Relaxed structures: monolayer GaTe on Cr(110)

The learned potential PET-MAD placed the sheet on the contact. DFT then relaxed the sheet and the contact's outer planes.

The sheet on a slab of the contact (Cr50Ga8Te8), relaxed in r2SCAN+rVV10:
66
Lattice="4.0638 0 0 0 14.0776 0 0 0 29.3476" pbc="T T F"
Cr 0 0 7.004
Cr 2.032 1.408 7.004
Cr 0 2.815 7.004
Cr 2.032 4.223 7.004
Cr 0 5.631 7.004
Cr 2.032 7.039 7.004
Cr 0 8.446 7.004
Cr 2.032 9.854 7.004
Cr 0 11.262 7.004
Cr 2.032 12.67 7.004
Cr 2.032 0 8.895
Cr 0 1.408 8.895
Cr 2.032 2.815 8.895
Cr 0 4.223 8.895
Cr 2.032 5.631 8.895
Cr 0 7.039 8.895
Cr 2.032 8.446 8.895
Cr 0 9.854 8.895
Cr 2.032 11.262 8.895
Cr 0 12.67 8.895
Cr 0 0 10.89
Cr 2.032 1.408 10.89
Cr 0 2.815 10.89
Cr 2.032 4.223 10.89
Cr 0 5.631 10.89
Cr 2.032 7.039 10.89
Cr 0 8.446 10.89
Cr 2.032 9.854 10.89
Cr 0 11.262 10.89
Cr 2.032 12.67 10.89
Cr 2.032 0 12.883
Cr 0 1.408 12.883
Cr 2.032 2.815 12.883
Cr 0 4.223 12.883
Cr 2.032 5.631 12.883
Cr 0 7.039 12.883
Cr 2.032 8.446 12.883
Cr 0 9.854 12.883
Cr 2.032 11.262 12.883
Cr 0 12.67 12.883
Cr 0.005 0.003 14.784
Cr 2.012 1.405 14.793
Cr 4.061 2.817 14.787
Cr 2.048 4.229 14.791
Cr 4.061 5.631 14.79
Cr 2.026 7.042 14.783
Cr 0.018 8.442 14.794
Cr 2.038 9.857 14.787
Cr 4.044 11.268 14.792
Cr 2.036 12.67 14.79
Te 3.042 1.318 17.212
Te 1.094 4.822 17.206
Te 3.087 8.356 17.22
Te 0.965 11.861 17.202
Ga 0.984 2.495 18.599
Ga 3.075 6.007 18.586
Ga 1.08 9.539 18.602
Ga 3.05 13.046 18.586
Ga 0.973 2.44 21.062
Ga 3.122 5.964 21.053
Ga 1.087 9.483 21.063
Ga 3.003 13.002 21.055
Te 3.007 1.269 22.326
Te 1.077 4.791 22.317
Te 3.117 8.308 22.325
Te 0.984 11.831 22.322

The sheet on a slab of the contact (Cr60Ga8Te8), relaxed in r2SCAN+rVV10:
76
Lattice="4.0638 0 0 0 14.0776 0 0 0 31.343" pbc="T T F"
Cr 2.032 0 7.003
Cr 0 1.408 7.003
Cr 2.032 2.815 7.003
Cr 0 4.223 7.003
Cr 2.032 5.631 7.003
Cr 0 7.039 7.003
Cr 2.032 8.446 7.003
Cr 0 9.854 7.003
Cr 2.032 11.262 7.003
Cr 0 12.67 7.003
Cr 0 0 8.897
Cr 2.032 1.408 8.897
Cr 0 2.815 8.897
Cr 2.032 4.223 8.897
Cr 0 5.631 8.897
Cr 2.032 7.039 8.897
Cr 0 8.446 8.897
Cr 2.032 9.854 8.897
Cr 0 11.262 8.897
Cr 2.032 12.67 8.897
Cr 2.032 0 10.894
Cr 0 1.408 10.894
Cr 2.032 2.815 10.894
Cr 0 4.223 10.894
Cr 2.032 5.631 10.894
Cr 0 7.039 10.894
Cr 2.032 8.446 10.894
Cr 0 9.854 10.894
Cr 2.032 11.262 10.894
Cr 0 12.67 10.894
Cr 0 0 12.876
Cr 2.032 1.408 12.876
Cr 0 2.815 12.876
Cr 2.032 4.223 12.876
Cr 0 5.631 12.876
Cr 2.032 7.039 12.876
Cr 0 8.446 12.876
Cr 2.032 9.854 12.876
Cr 0 11.262 12.876
Cr 2.032 12.67 12.876
Cr 2.032 0 14.869
Cr 0 1.408 14.869
Cr 2.032 2.815 14.869
Cr 0 4.223 14.869
Cr 2.032 5.631 14.869
Cr 0 7.039 14.869
Cr 2.032 8.446 14.869
Cr 0 9.854 14.869
Cr 2.032 11.262 14.869
Cr 0 12.67 14.869
Cr 0.006 0.003 16.78
Cr 2.011 1.404 16.785
Cr 4.062 2.815 16.783
Cr 2.046 4.227 16.784
Cr 0 5.627 16.783
Cr 2.025 7.043 16.779
Cr 0.019 8.441 16.785
Cr 2.036 9.856 16.783
Cr 4.046 11.266 16.785
Cr 2.034 12.667 16.783
Te 3.058 1.316 19.198
Te 1.106 4.822 19.197
Te 3.082 8.354 19.211
Te 0.961 11.86 19.192
Ga 1 2.492 20.592
Ga 3.087 6.005 20.582
Ga 1.076 9.537 20.595
Ga 3.045 13.045 20.582
Ga 0.98 2.442 23.056
Ga 3.124 5.967 23.05
Ga 1.091 9.486 23.058
Ga 3.01 13.005 23.053
Te 3.014 1.273 24.323
Te 1.08 4.793 24.313
Te 3.12 8.312 24.321
Te 0.991 11.833 24.32
